Relaxed surfaces of PrTeSb (P4/nmm)

Miller indices refer to the conventional cell with roughly a = 4.4 Å, c = 9.6 Å. A slab's termination, or an adsorbate's site, needn't be the most stable one. Unless it was free, the lattice is the bulk crystal's, which may come from another functional.

A (001) slab (4 Pr, 4 Sb and 4 Te atoms), relaxed in r2SCAN:
12
Lattice="4.367 0 0 0 4.367 0 0 0 32.4729" pbc="T T F"
Te 3.275 3.275 7.692
Pr 1.092 1.092 8.759
Sb 3.275 1.092 11.402
Sb 1.092 3.275 11.402
Pr 3.275 3.275 14.061
Te 1.092 1.092 15.037
Te 3.275 3.275 17.436
Pr 1.092 1.092 18.412
Sb 3.275 1.092 21.071
Sb 1.092 3.275 21.071
Pr 3.275 3.275 23.714
Te 1.092 1.092 24.781

A (111) slab (10 Pr, 10 Sb and 10 Te atoms), relaxed in r2SCAN:
30
Lattice="6.1759 0 0 3.0879 10.1392 0 0 0 28.6487" pbc="T T F"
Te 3.088 2.902 7.857
Pr 6.176 2.079 8.12
Sb 4.733 9.145 8.519
Sb 7.619 9.145 8.519
Te 6.176 5.241 8.692
Pr 3.088 6.083 9.091
Pr 3.088 1.116 10.74
Te 6.176 2.034 11.146
Sb 4.587 8.253 11.302
Sb 7.764 8.253 11.302
Te 3.088 4.33 11.7
Pr 6.176 5.256 11.961
Pr 6.176 0.132 13.72
Te 3.088 1.108 13.971
Sb 4.728 7.318 14.324
Sb 7.624 7.318 14.324
Te 6.176 3.389 14.678
Pr 3.088 4.365 14.928
Pr 6.176 9.38 16.688
Te 6.176 0.166 16.949
Sb 4.587 6.383 17.347
Sb 7.764 6.383 17.347
Te 3.088 2.463 17.503
Pr 6.176 3.38 17.909
Pr 3.088 8.552 19.557
Te 6.176 9.395 19.957
Sb 4.733 5.49 20.13
Sb 7.619 5.49 20.13
Pr 3.088 2.417 20.529
Te 6.176 1.595 20.792

A (212) slab (12 Pr, 12 Sb and 12 Te atoms), relaxed in r2SCAN:
36
Lattice="9.765 0 0 1.953 10.4175 0 0 0 26.4185" pbc="T T F"
Te 10.254 8.582 7.659
Sb 9.173 2.532 8.315
Pr 3.219 9.796 8.605
Sb 2.173 2.752 9.097
Pr 10.36 5.73 9.146
Te 6.31 9.375 9.373
Te 3.472 6.774 9.582
Pr 7.275 0.152 10.028
Sb 5.473 3.236 10.018
Sb 8.208 3.428 10.851
Pr 6.294 6.396 10.978
Te 9.257 7.568 11.448
Te 2.373 10.129 11.493
Pr 3.443 0.916 11.823
Sb 1.606 3.745 11.755
Sb 4.398 4.055 12.563
Pr 2.461 6.977 12.675
Te 6.37 0.463 13.146
Te 5.347 8.324 13.273
Pr 9.257 1.81 13.743
Sb 7.32 4.733 13.855
Pr 8.274 7.871 14.596
Sb 10.112 5.042 14.663
Te 11.298 9.075 14.925
Te 2.461 1.219 14.971
Pr 5.424 2.391 15.44
Sb 3.51 5.359 15.568
Sb 6.245 5.551 16.4
Pr 4.443 8.635 16.39
Te 8.246 2.013 16.836
Te 7.361 9.829 17.046
Pr 1.358 3.058 17.272
Sb 9.545 6.035 17.322
Pr 10.452 9.409 17.813
Sb 2.545 6.255 18.104
Te 1.463 0.205 18.759

A (101) slab (8 Pr, 8 Sb and 8 Te atoms), relaxed in r2SCAN:
24
Lattice="4.367 0 0 0 10.599 0 0 0 30.4766" pbc="T T F"
Te 3.275 2.208 7.674
Sb 3.275 8.135 8.171
Pr 1.092 0.465 9.209
Pr 3.275 4.931 9.315
Sb 1.092 7.602 10.015
Te 1.092 3.283 10.859
Te 3.275 0.226 11.668
Sb 3.275 6.505 12.33
Pr 1.092 9.048 13.244
Pr 3.275 3.21 13.26
Sb 1.092 5.749 14.127
Te 1.092 1.421 14.797
Te 3.275 8.981 15.68
Sb 3.275 4.653 16.349
Pr 3.275 1.354 17.233
Pr 1.092 7.192 17.217
Sb 1.092 3.897 18.147
Te 1.092 10.176 18.809
Te 3.275 7.119 19.618
Sb 3.275 2.8 20.461
Pr 1.092 5.471 21.161
Pr 3.275 9.937 21.268
Sb 1.092 2.267 22.306
Te 1.092 8.194 22.802

A (211) slab (12 Pr, 12 Sb and 12 Te atoms), relaxed in r2SCAN:
36
Lattice="9.765 0 0 -3.906 9.853 0 0 0 26.5644" pbc="T T F"
Te 4.433 7.137 7.559
Sb 6.255 1.18 8.199
Pr 4.607 4.158 8.629
Pr -2.642 8.206 8.781
Sb 9.048 1.345 8.975
Te 7.42 5.05 9.21
Te 0.402 7.562 9.512
Sb 2.547 1.536 9.851
Pr 3.329 8.644 10.261
Pr 0.448 4.372 10.467
Sb 5.282 1.68 10.826
Te 3.42 5.431 11.184
Sb 8.435 1.818 11.721
Te 6.289 7.925 11.676
Pr 6.396 4.595 12.293
Pr -0.475 9.063 12.299
Sb 1.484 2.026 12.538
Te -0.49 5.783 13.116
Te 2.443 8.328 13.449
Sb 4.375 2.232 14.027
Pr 2.428 5.049 14.265
Pr 5.322 9.516 14.272
Sb 7.189 2.44 14.844
Te 5.429 6.186 14.888
Te -1.467 8.68 15.381
Sb 0.577 2.578 15.739
Pr 1.505 9.739 16.098
Pr -1.376 5.468 16.303
Sb 3.312 2.723 16.714
Te 1.551 6.549 17.052
Te 4.298 9.061 17.354
Sb 6.576 2.913 17.59
Pr 4.595 5.906 17.783
Pr 1.252 0.1 17.936
Sb -0.396 3.078 18.366
Te -2.48 6.974 19.006

A (110) slab (20 Pr, 20 Sb and 20 Te atoms), relaxed in r2SCAN:
60
Lattice="9.6575 0 0 0 12.3518 0 0 0 30.9997" pbc="T T F"
Sb 0.077 1.393 7.996
Sb 0.086 10.93 8.014
Te 3.51 6.172 9.117
Te 6.095 3.106 9.184
Te 6.102 9.226 9.192
Te 3.742 12.341 9.256
Pr 2.815 3.023 9.444
Pr 7.013 12.341 9.431
Pr 2.818 9.315 9.472
Pr 6.76 6.161 9.572
Sb 0.003 4.559 10.787
Sb 0.048 1.582 10.857
Sb 9.649 7.761 10.853
Sb 0.043 10.755 10.9
Pr 2.658 6.166 12.344
Te 6.048 -0.001 12.444
Te 3.666 3.083 12.422
Pr 7.003 3.065 12.396
Te 3.664 9.255 12.446
Pr 6.998 9.29 12.402
Pr 2.705 12.344 12.39
Te 5.994 6.173 12.485
Sb 0.011 4.664 13.797
Sb 0.005 7.702 13.795
Sb 0.007 1.484 14.002
Sb 9.65 10.853 14.028
Pr 2.647 3.093 15.472
Te 6.025 3.095 15.492
Te 3.626 6.184 15.476
Pr 7.047 6.179 15.513
Pr 2.611 9.261 15.487
Te 6.032 9.256 15.524
Te 3.632 12.345 15.507
Pr 7.011 12.347 15.528
Sb 9.65 1.604 16.998
Sb 0.008 4.587 16.972
Sb 9.653 7.738 17.205
Sb 9.647 10.776 17.203
Te 3.663 9.267 18.515
Pr 2.655 0.023 18.604
Te 5.992 0.005 18.577
Te 3.61 3.089 18.556
Pr 6.952 3.096 18.61
Pr 2.659 6.15 18.598
Te 5.994 6.185 18.553
Pr 6.999 9.274 18.655
Sb 9.61 1.506 20.143
Sb 9.615 4.685 20.1
Sb 0.008 7.679 20.147
Sb 9.655 10.88 20.213
Pr 2.897 9.278 21.427
Pr 6.84 6.124 21.528
Pr 6.843 0.065 21.555
Pr 2.644 3.099 21.569
Te 5.915 3.099 21.744
Te 3.556 6.214 21.808
Te 3.563 12.333 21.816
Te 6.148 9.268 21.883
Sb 9.58 1.695 23.004
Sb 9.572 4.509 22.986

A (312) slab (16 Pr, 16 Sb and 16 Te atoms), relaxed in r2SCAN:
48
Lattice="11.4634 0 0 4.8089 12.1007 0 0 0 26.1819" pbc="T T F"
Sb 10.535 2.801 7.854
Te 5.024 5.106 7.984
Pr 13.847 11.566 8.259
Te 11.154 10.144 8.601
Sb 0.68 0.712 9.052
Pr 2.418 3.596 9.139
Sb 9.04 6.583 9.17
Te 14.945 8.935 9.257
Pr 7.36 3.49 9.359
Te 4.71 1.753 10.035
Sb 10.512 4.37 10.275
Pr 12.058 7.637 10.376
Pr 5.809 7.087 10.45
Sb 7.383 10.255 10.463
Te 8.36 0.751 10.889
Te 2.997 5.647 11.426
Sb 8.853 8.051 11.644
Pr 10.353 11.192 11.568
Sb 0.841 1.87 11.696
Pr 15.686 10.927 11.794
Te 6.718 4.52 12.194
Te 12.858 9.482 12.777
Sb 7.218 11.787 12.904
Pr 3.875 2.86 12.968
Pr 9.252 2.783 13.214
Sb 10.718 5.956 13.278
Te 5.078 8.261 13.405
Te 6.409 1.123 13.988
Pr 13.713 6.817 14.388
Sb 12.286 3.773 14.486
Sb 9.082 9.693 14.538
Pr 7.582 6.551 14.614
Te 14.939 12.096 14.756
Te 4.767 4.892 15.293
Sb 10.553 7.489 15.719
Pr 12.127 10.657 15.732
Pr 5.878 10.107 15.806
Sb 2.615 1.273 15.907
Te 8.417 3.89 16.147
Pr 5.767 2.153 16.823
Te 14.454 8.808 16.925
Pr 10.709 2.047 17.043
Sb 8.896 11.161 17.012
Sb 12.447 4.931 17.13
Te 6.782 7.599 17.581
Pr 4.089 6.177 17.923
Te 8.103 0.537 18.198
Sb 2.592 2.842 18.328

A (321) slab (18 Pr, 18 Sb and 18 Te atoms), relaxed in r2SCAN:
54
Lattice="11.4634 0 0 3.1452 13.369 0 0 0 26.316" pbc="T T F"
Te 9.591 10.545 7.975
Pr 12.281 12.103 8.169
Sb 8.862 4.536 8.254
Te 13.396 9.274 8.319
Sb 10.428 2.149 8.649
Pr 10.531 7.664 8.988
Te 1.408 5.501 9.26
Sb 4.025 12.675 9.342
Pr 4.142 7.268 9.367
Te 5.088 4.302 9.627
Sb 5.568 10.313 9.926
Pr 2.285 2.501 10.093
Te 4.744 0.498 10.449
Pr 7.466 2.32 10.357
Sb 7.33 7.729 10.42
Sb 8.909 5.363 10.98
Te 11.541 12.574 11.023
Pr 8.686 10.821 11.093
Sb 10.67 2.584 11.485
Pr 2.588 10.497 11.453
Te 11.2 8.769 11.783
Sb 0.809 0.197 12.065
Te 3.376 7.465 12.293
Pr 12.001 5.671 12.408
Pr 5.884 5.462 12.699
Te 3.04 3.661 12.914
Sb 5.666 10.927 12.873
Te 6.76 2.436 13.402
Sb 7.279 8.539 13.443
Pr 3.916 0.635 13.617
Pr 9.263 0.426 13.908
Te 9.569 12.002 14.023
Sb 8.991 5.9 14.25
Te 13.208 10.697 14.533
Sb 10.593 3.513 14.83
Pr 10.357 8.969 14.863
Pr 4.259 8.646 15.223
Sb 0.891 0.735 15.336
Te 12.867 6.892 15.293
Te 5.056 5.6 15.867
Sb 5.615 11.738 15.896
Pr 2.334 3.777 15.959
Pr 7.515 3.596 16.223
Sb 7.377 9.154 16.39
Te 4.711 1.796 16.689
Pr 8.803 12.199 16.949
Sb 8.92 6.791 16.974
Te 8.392 0.596 17.056
Pr 13.877 11.802 17.328
Sb 10.835 3.949 17.667
Te 11.013 10.193 17.997
Sb 0.938 1.562 18.062
Pr 12.127 7.363 18.147
Te 3.354 8.921 18.341

A (321) slab (18 Pr, 18 Sb and 18 Te atoms), relaxed in r2SCAN:
54
Lattice="11.4634 0 0 3.1452 13.369 0 0 0 26.074" pbc="T T F"
Te 11.533 12.496 7.583
Sb 8.95 5.289 8.13
Sb 10.562 3.014 8.536
Pr 13.857 10.502 8.464
Pr 9.029 10.832 8.499
Te 11.121 8.635 8.595
Te 3.469 7.477 8.75
Sb 0.937 0.07 9.137
Sb 5.665 11.045 9.343
Pr 5.779 5.388 9.612
Pr 12.145 5.779 9.571
Te 3.026 3.663 9.841
Te 6.627 2.377 10.088
Pr 9.128 0.406 10.456
Sb 7.359 8.485 10.451
Pr 3.844 0.687 10.692
Sb 8.865 5.986 10.874
Te 9.537 12.011 11.214
Sb 10.634 3.316 11.385
Te 13.173 10.719 11.406
Pr 4.256 8.712 11.727
Sb 0.73 0.859 11.916
Pr 10.37 8.895 11.863
Te 12.873 6.943 12.372
Te 5.065 5.668 12.595
Sb 5.684 11.675 12.748
Pr 7.56 3.622 13.029
Pr 2.24 3.902 13.045
Sb 7.261 9.218 13.326
Te 4.735 1.856 13.479
Te 8.39 0.581 13.702
Sb 9.07 6.665 14.158
Pr 14.038 11.998 14.211
Pr 8.689 12.181 14.347
Sb 10.629 4.207 14.689
Te 11.236 10.174 14.668
Te 3.408 8.882 14.86
Sb 0.935 1.538 15.2
Pr 5.956 6.837 15.382
Pr 12.135 7.118 15.618
Sb 5.586 12.408 15.623
Te 3.173 5.147 15.986
Te 6.774 3.861 16.233
Pr 9.119 1.745 16.503
Pr 4.02 2.136 16.462
Sb 7.28 9.848 16.731
Sb 8.863 7.454 16.937
Te 6.331 0.047 17.324
Sb 10.702 4.51 17.538
Te 13.287 12.258 17.479
Pr 3.916 10.061 17.575
Pr 10.551 10.391 17.61
Sb 0.85 2.235 17.944
Te 12.876 8.397 18.491

A (211) slab (12 Pr, 12 Sb and 12 Te atoms), relaxed in r2SCAN:
36
Lattice="9.765 0 0 -3.906 9.853 0 0 0 26.9498" pbc="T T F"
Te 5.316 4.231 8.24
Pr 5.43 7.305 8.191
Sb 7.22 0.315 8.305
Te -1.379 6.881 8.726
Sb 0.198 0.674 9.157
Pr 8.169 3.581 9.56
Pr 1.391 7.804 9.974
Sb 3.474 0.869 10.191
Te 1.411 4.591 10.195
Sb 6.263 0.958 10.952
Te 4.376 7.139 11.008
Pr 4.341 3.858 11.308
Pr -2.41 8.281 11.632
Sb -0.376 1.198 11.938
Te 7.298 4.978 12.235
Sb 2.432 1.377 12.828
Te 0.48 7.554 12.895
Pr 0.493 4.209 13.29
Pr 3.413 8.741 13.66
Sb 5.38 1.72 14.121
Te 3.426 5.395 14.055
Te 6.373 7.972 14.715
Sb 8.188 1.899 15.011
Pr 6.316 4.669 15.317
Pr -0.435 9.092 15.642
Te -0.47 5.811 15.942
Sb 1.549 2.139 15.998
Sb 4.338 2.228 16.759
Te 2.495 8.359 16.755
Pr 2.515 5.146 16.976
Pr 5.502 9.369 17.39
Sb 7.614 2.423 17.793
Te 5.285 6.068 18.224
Sb 0.592 2.781 18.645
Te -1.41 8.719 18.709
Pr -1.524 5.645 18.758

A (113) slab (10 Pr, 10 Sb and 10 Te atoms), relaxed in r2SCAN:
30
Lattice="6.1759 0 0 3.0879 13.3823 0 0 0 27.2679" pbc="T T F"
Te 6.176 3.292 7.771
Pr 3.088 3.998 8.573
Sb 4.732 6.903 9.297
Sb 7.62 6.903 9.297
Te 3.088 1.178 9.867
Pr 3.088 9.734 10.214
Te 6.176 10.544 10.405
Pr 6.176 1.986 10.615
Sb 1.592 4.906 11.442
Sb 4.584 4.906 11.442
Te 3.088 12.43 12.038
Pr 6.176 7.778 12.24
Pr 6.176 13.142 12.727
Te 3.088 8.438 12.963
Sb 1.472 2.694 13.634
Sb 4.704 2.694 13.634
Te 6.176 10.333 14.305
Pr 3.088 5.628 14.541
Pr 3.088 10.993 15.028
Te 6.176 6.341 15.23
Sb 1.592 0.483 15.826
Sb 4.584 0.483 15.826
Pr 6.176 3.402 16.653
Te 3.088 8.227 16.863
Pr 6.176 9.037 17.054
Te 3.088 4.211 17.401
Sb 4.532 11.868 17.97
Sb 7.82 11.868 17.97
Pr 3.088 1.39 18.695
Te 6.176 2.096 19.497
